Relaxed point defects in Ca2Ga3 (Fdd2)

Each is one defect in a periodic cell, named by the atoms that it adds and removes. Nearby atoms may have rearranged, and its site needn't be the most stable one. Unless it was free, the lattice is the bulk crystal's, which may come from another functional.

One Ca vacancy (Ca23Ga36), relaxed in r2SCAN:
59
Lattice="10.069 0 0 0 7.5403 9.0063 0 0 18.0126" pbc="T T T"
Ca 3.126 1.01 1.397
Ca 8.331 0.757 4.505
Ga 3.279 1.904 4.575
Ga 7.627 3.703 5.791
Ga 5.72 1.88 6.016
Ca 4.29 4.646 6.025
Ca 0.87 3.033 6.069
Ca 3.314 0.708 7.467
Ga 6.908 5.671 7.541
Ga 8.337 1.848 7.57
Ga 2.535 3.82 8.784
Ca 5.845 3.013 8.975
Ca 9.271 4.487 8.982
Ga 0.815 1.82 9.056
Ga 4.243 5.783 9.087
Ga 9.868 7.416 10.235
Ga 5.049 0.012 10.303
Ca 8.349 0.766 10.493
Ga 3.24 1.884 10.492
Ga 1.719 5.778 10.529
Ca 6.742 6.747 10.494
Ga 7.55 3.769 11.751
Ca 0.789 3.038 11.891
Ca 4.199 4.547 11.943
Ga 5.774 1.881 12.088
Ga 9.301 5.688 12.108
Ga 5.039 7.523 13.247
Ca 3.314 0.779 13.49
Ca 1.741 6.765 13.483
Ga 8.305 1.942 13.564
Ga 6.785 5.586 13.571
Ga 2.443 3.854 14.504
Ga 0.652 1.839 14.721
Ca 9.268 4.542 15.023
Ca 5.742 2.9 15.051
Ga 4.306 5.608 15.053
Ga 5.094 0.018 16.294
Ga 0.041 7.47 16.287
Ga 1.798 5.466 16.54
Ca 6.728 6.738 16.512
Ca 8.475 0.914 16.561
Ga 2.035 2.519 16.698
Ga 7.349 3.82 17.719
Ga 5.836 1.808 18.108
Ca 4.163 4.465 18.06
Ga 9.291 5.542 18.078
Ga 0.829 3.491 18.763
Ga 8.51 2.011 19.54
Ca 1.718 6.7 19.48
Ga 6.765 5.601 19.578
Ga 2.49 3.779 20.909
Ca 5.868 2.973 20.992
Ca 9.256 4.568 21.071
Ga 4.302 5.685 21.059
Ga 10.027 7.469 22.154
Ca 6.749 6.8 22.529
Ga 1.776 5.632 22.606
Ga 9.306 5.713 24.087
Ca 1.732 6.819 25.451

One Ga vacancy (Ca24Ga35), relaxed in r2SCAN:
59
Lattice="10.069 0 0 0 7.5403 9.0063 0 0 18.0126" pbc="T T T"
Ca 3.297 0.838 1.544
Ca 8.33 0.762 4.438
Ga 3.329 1.934 4.596
Ga 7.591 3.737 5.691
Ga 5.758 1.871 6.025
Ca 4.264 4.606 5.998
Ca 0.861 3.021 6.053
Ga 0.026 0.038 7.228
Ca 3.319 0.752 7.499
Ga 8.282 1.902 7.503
Ga 6.839 5.614 7.522
Ga 2.513 3.81 8.8
Ca 5.832 2.986 8.991
Ca 9.247 4.496 8.995
Ga 0.814 1.859 9.093
Ga 4.258 5.699 9.077
Ga 9.928 7.527 10.241
Ga 5.048 0.002 10.279
Ca 8.374 0.796 10.467
Ca 6.719 6.713 10.476
Ga 3.255 1.892 10.553
Ga 1.681 5.728 10.6
Ga 7.562 3.777 11.762
Ca 0.803 2.988 12.004
Ca 4.199 4.546 11.978
Ga 5.792 1.86 12.064
Ga 9.338 5.708 12.052
Ga 5.034 7.521 13.264
Ca 3.324 0.775 13.514
Ga 8.312 1.906 13.548
Ca 1.757 6.757 13.54
Ga 6.784 5.611 13.561
Ga 2.507 3.757 14.789
Ca 5.834 2.969 15.004
Ca 9.261 4.553 14.983
Ga 0.73 1.85 15.057
Ga 4.284 5.643 15.069
Ga 5.055 0.001 16.29
Ca 8.338 0.786 16.474
Ca 6.732 6.755 16.481
Ga 3.262 1.892 16.597
Ga 1.744 5.606 16.587
Ga 7.538 3.784 17.736
Ca 0.782 2.953 18.018
Ca 4.217 4.532 18.033
Ga 9.329 5.682 18.032
Ga 5.82 1.848 18.085
Ga 8.253 1.894 19.522
Ga 6.811 5.636 19.54
Ca 1.724 6.725 19.518
Ga 2.508 3.716 20.833
Ca 9.29 4.513 20.949
Ca 5.852 3.018 21.009
Ga 4.288 5.689 21.088
Ga 0.002 7.528 22.271
Ca 6.774 6.758 22.474
Ga 1.755 5.6 22.562
Ga 9.319 5.668 24.057
Ca 1.691 6.766 25.514

One interstitial N atom (Ca20Ga30N), relaxed in r2SCAN with the lattice free:
51
Lattice="-0.0067 7.6904 15.0974 4.9507 -0.0355 -15.0797 0.0059 -0.0669 -30.1609" pbc="T T T"
Ca 3.249 0.603 -34.643
Ga 3.239 1.734 -31.571
Ca 4.231 4.427 -30.046
Ga 0.094 -0.059 -28.685
Ca 3.278 0.674 -28.62
Ga 2.488 3.752 -27.372
Ga 0.794 1.83 -26.968
Ga 4.256 5.654 -27.006
Ga 3.239 1.837 -25.549
Ca 0.813 2.961 -24.091
Ca 4.191 4.525 -24.094
Ca 3.279 0.687 -22.622
Ga 2.464 3.735 -21.315
Ga 0.718 1.796 -21.046
Ga 4.21 5.626 -20.999
Ga 3.239 1.845 -19.529
Ga 1.751 5.589 -19.488
Ca 0.815 2.865 -18.104
Ca 4.22 4.564 -18.024
Ca 3.304 0.715 -16.566
Ca 1.421 6.738 -16.494
Ga 2.497 3.773 -15.273
Ga 0.801 1.773 -14.969
Ga 4.222 5.698 -14.97
Ga 3.228 1.841 -13.489
Ga 1.794 5.659 -13.446
Ca 0.828 2.972 -12.026
Ca 4.198 4.525 -12.033
Ca 3.292 0.727 -10.525
Ca 1.731 6.795 -10.515
Ga 2.504 3.766 -9.244
Ga 0.747 1.844 -8.968
Ga 4.259 5.698 -8.973
Ga 0.019 7.572 -7.738
Ga 3.243 1.861 -7.428
Ga 1.769 5.651 -7.449
Ca 4.198 4.558 -6.055
Ca 0.795 2.977 -6.04
Ga 0.05 -0.012 -4.876
Ca 1.653 6.863 -4.59
Ga 2.496 3.649 -3.255
Ga 4.18 5.667 -3.265
Ga 0.713 1.809 -2.993
Ga 0.096 7.557 -1.67
Ga 1.952 5.597 -1.558
N 3.939 6.189 -1.415
Ca 0.814 2.977 0.021
Ca 1.724 6.815 1.559
Ga 0.03 7.634 4.319
Ga 1.758 5.706 4.619
Ca 1.72 6.845 7.56

One interstitial S atom (Ca28Ga42S), relaxed in r2SCAN with the lattice free:
71
Lattice="-4.9427 -0.0096 -21.3148 0.1104 7.4621 -21.3384 0.2762 -0.0568 -42.6976" pbc="T T T"
Ca -2.905 6.613 -74.68
Ga -4.619 7.386 -71.906
Ga -2.801 5.495 -71.62
Ca -2.873 6.593 -68.637
Ga -4.643 7.381 -65.835
Ga -2.853 5.503 -65.441
Ca -3.851 2.765 -64.055
Ca -3.12 6.677 -62.478
Ga -2.247 3.664 -61.3
Ga -0.641 5.545 -60.697
Ga -3.8 1.803 -60.506
Ga -2.94 5.591 -59.332
Ca -0.517 4.419 -57.85
Ca -3.91 2.954 -57.747
Ga 0.302 7.411 -56.671
Ca -3.037 6.631 -56.349
Ga -2.196 3.659 -55.063
Ga -4.011 1.778 -54.789
Ga -0.402 5.552 -54.826
Ga -1.418 1.805 -53.279
Ga -2.994 5.507 -53.268
Ca -0.476 4.448 -51.883
Ca -3.917 2.862 -51.845
Ca -3.014 6.61 -50.36
Ca -1.356 0.701 -50.35
Ga -2.159 3.622 -49.119
Ga -3.951 1.757 -48.759
Ga -0.405 5.551 -48.779
Ga -4.691 7.39 -47.531
Ga -2.901 5.462 -47.367
Ga -1.372 1.772 -47.27
Ca -3.899 2.867 -45.862
Ca -0.405 4.412 -45.874
Ca -2.863 6.569 -44.564
Ca -1.33 0.672 -44.27
Ga -2.174 3.587 -43.436
Ga -0.442 5.46 -42.762
Ga -4.1 1.856 -42.732
Ga -2.589 4.933 -41.253
Ga -1.97 2.193 -41.185
Ga -0.288 0.28 -40.63
Ca -4.267 2.993 -39.487
Ca -0.444 4.352 -39.414
Ga 0.15 7.409 -38.368
Ca -3.171 6.513 -38.113
Ca -1.581 0.879 -38.019
Ga -2.379 3.695 -36.698
Ga -4.198 1.772 -36.473
Ga -0.576 5.623 -36.47
Ga -1.551 1.829 -34.923
Ga -3.18 5.569 -34.932
Ca -4.064 2.885 -33.523
Ca -0.662 4.498 -33.526
Ga 0.177 7.418 -32.259
Ca -1.513 0.711 -32.01
Ga -2.348 3.692 -30.767
Ga -4.096 1.803 -30.432
Ga -0.582 5.57 -30.443
Ga -1.591 1.837 -28.952
Ca -4.039 2.929 -27.499
Ca -0.609 4.46 -27.508
Ca -1.489 0.748 -26.008
Ga -2.335 3.724 -24.628
Ga -4.099 1.828 -24.46
Ga -0.541 5.547 -24.451
Ga -1.492 1.936 -22.812
Ca -0.528 4.765 -21.338
S -4.395 -0.003 -21.218
Ca -1.812 0.567 -19.897
Ga -1.751 1.812 -16.692
Ca -1.688 0.746 -13.679

One interstitial O atom (Ca28Ga42O), relaxed in r2SCAN with the lattice free:
71
Lattice="0.0041 -7.5129 21.065 -5.0459 0.0207 21.0715 -0.0182 -0.0483 -42.1475" pbc="T T T"
Ga -0.763 -1.889 -33.064
Ca -0.82 -3.003 -30.138
Ga -0.787 -1.888 -27.073
Ca -0.828 -3.019 -24.16
Ca -3.362 -0.838 -22.653
Ga -0.571 -1.889 -21.174
Ga -0.157 -7.447 -19.859
Ga -3.651 -2 -19.638
O -2.367 -1.329 -18.44
Ca -0.868 -2.896 -18.14
Ca -3.359 -0.791 -16.567
Ga -2.497 -3.756 -15.321
Ga -0.769 -1.861 -14.952
Ga -0.012 -7.54 -13.804
Ga -1.771 -5.634 -13.51
Ga -3.266 -1.891 -13.501
Ca -0.803 -2.989 -12.061
Ca -1.711 -6.753 -10.571
Ca -3.332 -0.788 -10.562
Ga -2.521 -3.764 -9.293
Ga -0.731 -1.87 -9.003
Ga -1.781 -5.639 -7.496
Ga -3.282 -1.908 -7.488
Ca -4.242 -4.558 -6.06
Ca -0.809 -2.982 -6.054
Ga -0.02 -0.035 -4.756
Ca -1.712 -6.738 -4.566
Ca -3.337 -0.79 -4.587
Ga -2.531 -3.819 -3.277
Ga -4.339 -5.696 -2.986
Ga -0.819 -1.883 -2.939
Ga -3.314 -1.93 -1.533
Ga -1.753 -5.695 -1.443
Ca -4.245 -4.613 -0.041
Ca -0.886 -3.023 -0.046
Ca -3.319 -0.75 1.478
Ca -1.778 -6.967 1.569
Ga -2.558 -3.78 2.77
Ga -4.332 -5.634 3.023
Ga -0.788 -1.884 3.004
Ga -1.784 -5.618 4.587
Ga -3.264 -1.883 4.552
Ca -4.248 -4.525 5.974
Ca -0.807 -2.967 6.001
Ca -1.69 -6.702 7.492
Ca -3.317 -0.768 7.502
Ga -2.516 -3.744 8.778
Ga -4.289 -5.651 9.068
Ga -1.75 -5.615 10.579
Ga -3.288 -1.875 10.583
Ca -4.23 -4.544 12.003
Ga -5.037 -7.509 13.281
Ca -1.702 -6.732 13.504
Ca -3.337 -0.759 13.515
Ga -2.518 -3.747 14.749
Ga -4.277 -5.637 15.087
Ga -1.764 -5.611 16.564
Ga -3.235 -1.878 16.554
Ca -4.24 -4.503 18.022
Ga -5.007 -7.488 19.172
Ca -1.763 -6.718 19.517
Ga -2.498 -3.681 20.792
Ga -4.346 -5.674 21.077
Ga -1.88 -5.525 22.582
Ca -4.342 -4.619 24.072
Ga -4.954 -7.435 25.475
Ca -1.693 -6.7 25.525
Ga -4.204 -5.578 27.203
Ca -4.209 -4.486 30.104
Ga -5.029 -7.483 31.33
Ga -4.273 -5.62 33.147

One interstitial H atom (Ca28Ga42H), relaxed in r2SCAN with the lattice free:
71
Lattice="0.0251 7.5346 21.0192 5.0131 0.0023 -21.0139 -0.0551 0.0079 -42.0412" pbc="T T T"
Ca 3.255 0.779 -52.576
Ga 3.207 1.899 -49.511
Ca 3.245 0.782 -46.589
Ga 4.904 0.028 -43.758
Ga 3.08 1.918 -43.568
Ca 4.182 4.464 -42.061
H 4.828 2.422 -40.977
Ga 4.983 7.541 -40.762
Ca 3.262 0.805 -40.595
Ga 2.459 3.757 -39.265
Ga 0.711 1.851 -38.974
Ga 4.26 5.646 -38.984
Ga 3.238 1.882 -37.484
Ca 0.761 2.965 -36.061
Ca 4.175 4.547 -36.05
Ga 4.987 7.523 -34.785
Ca 3.283 0.769 -34.553
Ga 2.47 3.758 -33.29
Ga 0.71 1.859 -32.99
Ga 4.235 5.656 -32.98
Ga 3.213 1.889 -31.488
Ga 1.712 5.625 -31.489
Ca 0.766 2.974 -30.054
Ca 4.181 4.542 -30.048
Ga 4.988 7.527 -28.797
Ca 1.661 6.743 -28.553
Ca 3.283 0.779 -28.545
Ga 2.484 3.737 -27.262
Ga 0.68 1.855 -26.999
Ga 4.235 5.665 -26.979
Ga 1.737 5.61 -25.481
Ga 3.251 1.88 -25.45
Ca 0.755 2.953 -24.069
Ca 4.204 4.533 -24.039
Ca 3.334 0.743 -22.547
Ca 1.663 6.716 -22.547
Ga 2.533 3.806 -21.273
Ga 0.946 1.776 -21.053
Ga 4.288 5.695 -20.955
Ga 3.208 1.876 -19.503
Ga 1.722 5.622 -19.475
Ca 0.798 2.986 -17.995
Ca 4.194 4.534 -18.042
Ca 3.308 0.77 -16.543
Ca 1.691 6.738 -16.534
Ga 2.502 3.749 -15.257
Ga 0.716 1.85 -14.977
Ga 4.275 5.657 -14.978
Ga 3.263 1.888 -13.457
Ga 1.741 5.621 -13.466
Ca 0.79 2.963 -12.037
Ca 4.207 4.544 -12.037
Ga 5.02 7.53 -10.762
Ca 1.686 6.735 -10.534
Ga 2.494 3.761 -9.26
Ga 0.739 1.853 -8.961
Ga 4.271 5.656 -8.965
Ga 1.74 5.631 -7.455
Ca 0.786 2.971 -6.043
Ca 4.207 4.551 -6.033
Ga 5.03 7.508 -4.753
Ca 1.688 6.756 -4.518
Ga 2.476 3.787 -3.323
Ga 0.759 1.843 -2.979
Ga 4.273 5.636 -2.947
Ga 1.757 5.607 -1.46
Ca 0.77 2.979 -0.004
Ca 1.769 6.652 1.496
Ga 0.006 7.521 4.213
Ga 1.755 5.618 4.569
Ca 1.715 6.742 7.489

One interstitial F atom (Ca28FGa42), relaxed in r2SCAN with the lattice free:
71
Lattice="-5.0308 -0.0207 -21.0623 0.0163 7.5146 -21.0589 0.0504 -0.054 -42.1373" pbc="T T T"
Ca -3.268 6.705 -73.74
Ga -3.21 5.608 -70.657
Ca -3.257 6.735 -67.719
Ga -3.182 5.576 -64.651
Ca -4.208 2.97 -63.176
Ga -4.962 -0.013 -61.889
Ca -3.185 6.628 -61.675
Ga -2.556 3.83 -60.282
Ga -4.206 1.846 -60.103
Ga -0.668 5.645 -60.11
Ga -3.308 5.671 -58.537
Ca -4.199 2.973 -57.178
Ca -0.785 4.568 -57.182
Ca -3.302 6.771 -55.643
Ga -2.484 3.764 -54.417
Ga -4.233 1.86 -54.108
Ga -0.715 5.651 -54.097
Ga -1.741 1.889 -52.616
Ga -3.24 5.625 -52.601
Ca -4.18 2.974 -51.168
Ca -0.761 4.537 -51.172
Ca -1.653 0.775 -49.671
Ca -3.287 6.739 -49.662
Ga -2.452 3.719 -48.371
Ga -4.278 1.844 -48.128
Ga -0.703 5.658 -48.106
Ga -1.656 1.869 -46.56
Ga -3.2 5.593 -46.594
Ca -4.181 2.934 -45.201
Ca -0.716 4.534 -45.16
Ca -1.486 0.657 -43.708
Ca -3.261 6.696 -43.652
Ga -2.391 3.862 -42.366
Ga -3.813 1.721 -42.31
Ga -0.617 5.719 -42.085
Ga -1.769 1.872 -40.622
Ga -3.256 5.644 -40.562
Ca -0.786 4.56 -39.151
Ca -4.168 3.026 -39.031
Ca -1.67 0.787 -37.627
Ca -3.302 6.766 -37.612
Ga -2.482 3.774 -36.327
Ga -0.724 5.698 -36.054
Ga -4.295 1.889 -36.043
Ga 0.028 0.001 -34.845
Ga -1.722 1.918 -34.525
Ga -3.256 5.651 -34.538
Ca -4.213 2.995 -33.105
Ca -0.786 4.574 -33.111
Ca -1.68 0.796 -31.608
Ga -2.503 3.792 -30.331
Ga -4.255 1.881 -30.025
Ga -0.72 5.684 -30.037
Ga 0.032 0.002 -28.868
Ga -1.721 1.915 -28.547
Ca -4.21 3.003 -27.122
Ca -0.782 4.576 -27.111
Ga -5.002 -0.018 -25.821
Ca -1.686 0.787 -25.629
Ga -2.523 3.83 -24.419
Ga -4.21 1.881 -24.069
Ga -0.698 5.621 -24.019
Ga -0.04 0.053 -22.829
Ga -1.919 1.949 -22.614
Ca -0.754 4.436 -21.036
F -0.237 2.529 -19.835
Ca -1.697 0.839 -19.601
Ga -0.012 0.058 -16.832
Ga -1.758 1.946 -16.445
Ca -1.715 0.823 -13.537
Ga 0.006 0.048 -10.765

One interstitial P atom (Ca28Ga42P), relaxed in r2SCAN with the lattice free:
71
Lattice="-4.8915 -0.0551 -21.2165 0.1583 7.4509 -21.2356 0.3645 -0.1427 -42.5226" pbc="T T T"
Ca -2.749 6.496 -74.358
Ga -4.457 7.265 -71.57
Ga -2.643 5.369 -71.308
Ca -2.714 6.468 -68.32
Ga -4.474 7.269 -65.548
Ga -2.737 5.362 -65.146
Ca -3.698 2.572 -63.74
Ca -2.964 6.54 -62.219
Ga -2.104 3.553 -61.087
Ga -0.582 5.444 -60.361
Ga -3.72 1.763 -60.301
Ga -2.902 5.48 -59.089
Ca -0.415 4.309 -57.581
Ca -3.827 2.859 -57.518
Ca -2.924 6.562 -56.111
Ga -2.095 3.565 -54.83
Ga -3.903 1.68 -54.563
Ga -0.306 5.476 -54.594
Ga -1.309 1.699 -53.058
Ga -2.864 5.423 -53.045
Ca -0.363 4.353 -51.655
Ca -3.803 2.77 -51.624
Ca -1.243 0.59 -50.129
Ca -2.901 6.529 -50.138
Ga -2.033 3.517 -48.908
Ga -0.297 5.455 -48.553
Ga -3.823 1.66 -48.532
Ga -4.562 7.303 -47.313
Ga -2.784 5.354 -47.16
Ga -1.247 1.655 -47.033
Ca -3.737 2.764 -45.622
Ca -0.299 4.299 -45.638
Ca -2.736 6.482 -44.385
Ca -1.18 0.499 -43.995
Ga -2.07 3.535 -43.03
Ga -3.958 1.759 -42.554
Ga -0.324 5.384 -42.551
P -3.976 7.18 -42.172
Ga -2.687 5.361 -41.127
Ga -1.856 1.99 -40.916
Ga -0.21 0.118 -40.474
Ca -0.517 4.349 -39.416
Ca -4.12 3.008 -39.339
Ca -3.125 6.53 -37.953
Ca -1.542 0.825 -37.922
Ga -2.307 3.679 -36.58
Ga -0.483 5.588 -36.365
Ga -4.102 1.733 -36.311
Ga 0.236 -0.105 -35.202
Ga -1.514 1.789 -34.808
Ga -3.127 5.535 -34.776
Ca -4.003 2.844 -33.362
Ca -0.597 4.459 -33.398
Ga 0.243 7.381 -32.11
Ca -1.454 0.656 -31.886
Ga -2.284 3.642 -30.628
Ga -4.03 1.745 -30.294
Ga -0.527 5.525 -30.303
Ga -1.525 1.773 -28.826
Ca -3.966 2.875 -27.357
Ca -0.544 4.403 -27.384
Ca -1.41 0.676 -25.901
Ga -2.282 3.684 -24.513
Ga -0.456 5.499 -24.353
Ga -4.017 1.74 -24.315
Ga -1.43 1.864 -22.757
Ca -0.53 4.627 -21.302
Ca -1.557 0.683 -19.777
Ga 0.064 -0.033 -16.973
Ga -1.726 1.828 -16.626
Ca -1.667 0.724 -13.64

One interstitial C atom (CCa28Ga42), relaxed in r2SCAN with the lattice free:
71
Lattice="0.0291 7.5455 20.999 5.0589 -0.0579 -20.971 -0.0828 -0.0989 -41.9624" pbc="T T T"
Ca 3.298 0.695 -52.47
Ga 3.281 1.768 -49.379
Ca 3.319 0.658 -46.444
Ga 3.196 1.795 -43.392
Ca 4.193 4.28 -41.741
Ga 4.936 7.218 -40.694
Ca 3.337 0.981 -40.379
C 3.8 3.328 -39.135
Ga 4.187 5.332 -38.782
Ga 3.455 2.05 -37.479
Ca 0.704 2.847 -36.03
Ca 4.24 4.493 -35.883
Ga -0.035 -0.04 -34.753
Ca 3.338 0.778 -34.549
Ga 2.496 3.694 -33.214
Ga 0.746 1.787 -32.932
Ga 4.274 5.599 -32.898
Ga 3.277 1.818 -31.436
Ga 1.737 5.558 -31.412
Ca 0.8 2.906 -30.001
Ca 4.221 4.474 -29.98
Ga -0.021 -0.063 -28.755
Ca 3.336 0.721 -28.493
Ca 1.672 6.651 -28.467
Ga 2.514 3.688 -27.216
Ga 0.719 1.796 -26.934
Ga 4.306 5.572 -26.917
Ga 3.284 1.831 -25.427
Ga 1.724 5.538 -25.396
Ca 0.801 2.886 -23.97
Ca 4.245 4.491 -23.991
Ga 0.04 -0.052 -22.719
Ca 3.356 0.688 -22.533
Ca 1.636 6.645 -22.477
Ga 2.547 3.707 -21.232
Ga 0.836 1.778 -20.949
Ga 4.208 5.678 -20.909
Ga 3.341 1.755 -19.531
Ga 1.849 5.651 -19.457
Ca 1.037 2.907 -18.013
Ca 4.17 4.525 -17.999
Ga -0.031 0.004 -16.732
Ca 3.313 0.595 -16.468
Ca 1.709 6.783 -16.541
Ga 2.551 3.75 -15.248
Ga 0.804 1.864 -14.931
Ga 4.313 5.642 -14.926
Ga 3.255 1.876 -13.453
Ga 1.813 5.615 -13.45
Ca 0.827 2.967 -11.99
Ca 4.27 4.499 -12.006
Ga -0.006 -0.012 -10.767
Ca 1.728 6.69 -10.514
Ga 2.552 3.716 -9.228
Ga 0.741 1.837 -8.954
Ga 4.324 5.619 -8.926
Ga 1.785 5.586 -7.437
Ca 0.838 2.931 -6.034
Ca 4.274 4.517 -5.992
Ga 5.078 7.459 -4.713
Ca 1.732 6.695 -4.509
Ga 2.533 3.702 -3.303
Ga 0.778 1.827 -2.974
Ga 4.305 5.563 -2.881
Ga 1.882 5.541 -1.448
Ca 0.725 2.995 -0.108
Ca 1.646 6.741 1.474
Ga 1.95 3.835 2.696
Ga 0.474 1.785 2.929
Ga 1.671 5.613 4.561
Ca 1.718 6.74 7.512

One interstitial B atom (BCa28Ga42), relaxed in r2SCAN with the lattice free:
71
Lattice="-4.9007 -0.0479 -21.0387 0.1535 7.4761 -21.059 0.3265 -0.109 -42.1572" pbc="T T T"
Ca -2.774 6.558 -73.732
Ga -4.47 7.348 -70.966
Ga -2.696 5.436 -70.664
Ca -2.746 6.549 -67.748
Ga -2.769 5.454 -64.679
Ca -3.672 2.75 -63.224
Ca -2.839 6.621 -61.687
Ga -2.121 3.589 -60.423
Ga -3.957 1.773 -60.147
Ga -0.433 5.564 -60.049
Ga -2.848 5.499 -58.646
Ca -3.846 2.867 -57.2
Ca -0.42 4.413 -57.149
Ca -2.948 6.604 -55.674
Ga -2.131 3.643 -54.409
Ga -3.898 1.748 -54.1
Ga -0.347 5.535 -54.114
Ga -1.362 1.77 -52.615
Ga -2.899 5.494 -52.594
Ca -3.829 2.842 -51.156
Ca -0.402 4.421 -51.185
Ca -1.288 0.642 -49.698
Ca -2.936 6.606 -49.653
Ga -2.094 3.627 -48.393
Ga -3.877 1.72 -48.085
Ga -0.346 5.552 -48.136
Ga -4.649 7.355 -46.866
Ga -1.318 1.726 -46.645
Ga -2.828 5.495 -46.584
Ca -0.343 4.374 -45.27
Ca -3.8 2.85 -45.178
Ga -4.615 -0.057 -43.887
Ca -1.266 0.594 -43.682
Ca -2.934 6.494 -43.573
Ga -1.77 3.551 -42.79
Ga -0.204 5.55 -42.179
Ga -3.878 1.829 -42.081
B -3.153 3.672 -41.226
Ga 0.229 -0.045 -40.833
Ga -1.61 1.968 -40.62
Ga -3.25 5.513 -40.339
Ca -0.605 4.525 -39.218
Ca -4.13 2.9 -38.949
Ca -1.497 0.77 -37.637
Ca -3.155 6.712 -37.528
Ga -2.308 3.72 -36.313
Ga -0.524 5.601 -36.065
Ga -4.057 1.776 -36.002
Ga 0.225 -0.069 -34.857
Ga -1.534 1.825 -34.543
Ga -3.071 5.57 -34.501
Ca -3.998 2.906 -33.074
Ca -0.579 4.482 -33.123
Ga -4.807 -0.073 -31.818
Ca -1.456 0.7 -31.608
Ga -2.277 3.69 -30.325
Ga -4.034 1.788 -30.02
Ga -0.495 5.573 -30.035
Ga -1.516 1.81 -28.529
Ca -3.982 2.893 -27.088
Ca -0.548 4.464 -27.089
Ca -1.448 0.713 -25.584
Ga -2.303 3.673 -24.291
Ga -4.029 1.72 -24.011
Ga -0.518 5.544 -23.989
Ga -1.536 1.801 -22.467
Ca -0.696 4.489 -21.034
Ca -1.646 0.622 -19.527
Ga 0.104 -0.028 -16.805
Ga -1.707 1.857 -16.435
Ca -1.639 0.765 -13.517

One interstitial Li atom (Ca28Ga42Li), relaxed in r2SCAN with the lattice free:
71
Lattice="-4.9737 -0.0436 -21.024 0.0714 7.533 -21.0257 0.1516 -0.0933 -42.085" pbc="T T T"
Ca -3.092 6.635 -73.647
Ga -3.03 5.496 -70.596
Ca -3.083 6.623 -67.675
Ga -4.778 7.379 -64.833
Ga -2.947 5.41 -64.732
Ca -4.051 2.844 -63.143
Ca -2.966 6.366 -61.96
Ga -4.805 -0.132 -61.869
Ga -2.309 3.677 -60.393
Ga -4.104 1.769 -60.052
Ga -0.676 5.745 -60.027
Ga -3.047 5.706 -58.691
Ca -4.02 2.975 -57.128
Ca -0.679 4.504 -57.141
Ca -3.212 6.656 -55.634
Ga -2.355 3.698 -54.354
Ga -0.56 5.583 -54.073
Ga -4.105 1.771 -54.037
Ga -1.6 1.797 -52.576
Ga -3.121 5.55 -52.529
Ca -4.06 2.884 -51.104
Ca -0.644 4.458 -51.132
Ga 0.173 7.442 -49.854
Ca -1.536 0.662 -49.632
Ca -3.163 6.669 -49.61
Ga -2.348 3.664 -48.336
Ga -4.123 1.756 -48.057
Ga -0.577 5.568 -48.051
Ga -4.875 7.46 -46.837
Ga -1.588 1.79 -46.549
Ga -3.12 5.535 -46.536
Ca -4.067 2.845 -45.092
Ca -0.648 4.459 -45.113
Ca -1.546 0.666 -43.638
Ca -3.18 6.685 -43.62
Ga -2.399 3.651 -42.302
Ga -0.67 5.603 -42.032
Ga -4.101 1.668 -41.915
Ga -3.013 5.659 -40.603
Ga -1.698 1.768 -40.465
Li -3.858 0.69 -39.197
Ca -4.111 3.35 -39.081
Ca -0.648 4.528 -39.082
Ca -3.243 6.738 -37.588
Ca -1.485 0.797 -37.464
Ga -0.169 7.315 -37.48
Ga -2.479 3.678 -36.286
Ga -4.258 1.816 -36.094
Ga -0.801 5.536 -35.815
Ga 0.125 -0.039 -34.81
Ga -1.67 1.831 -34.468
Ga -3.233 5.581 -34.474
Ca -4.156 2.908 -33.096
Ca -0.733 4.47 -33.007
Ga 0.086 7.501 -31.82
Ca -1.62 0.703 -31.584
Ga -2.442 3.706 -30.288
Ga -4.213 1.803 -30.014
Ga -0.671 5.625 -30.007
Ga -1.652 1.82 -28.509
Ca -4.13 2.915 -27.084
Ca -0.711 4.492 -27.097
Ca -1.607 0.695 -25.579
Ga -2.384 3.661 -24.394
Ga -4.202 1.807 -24.004
Ga -0.636 5.608 -24.039
Ga -1.682 1.828 -22.519
Ca -0.644 4.457 -21.114
Ca -1.695 0.797 -19.569
Ga -1.669 1.945 -16.542
Ca -1.728 0.768 -13.552
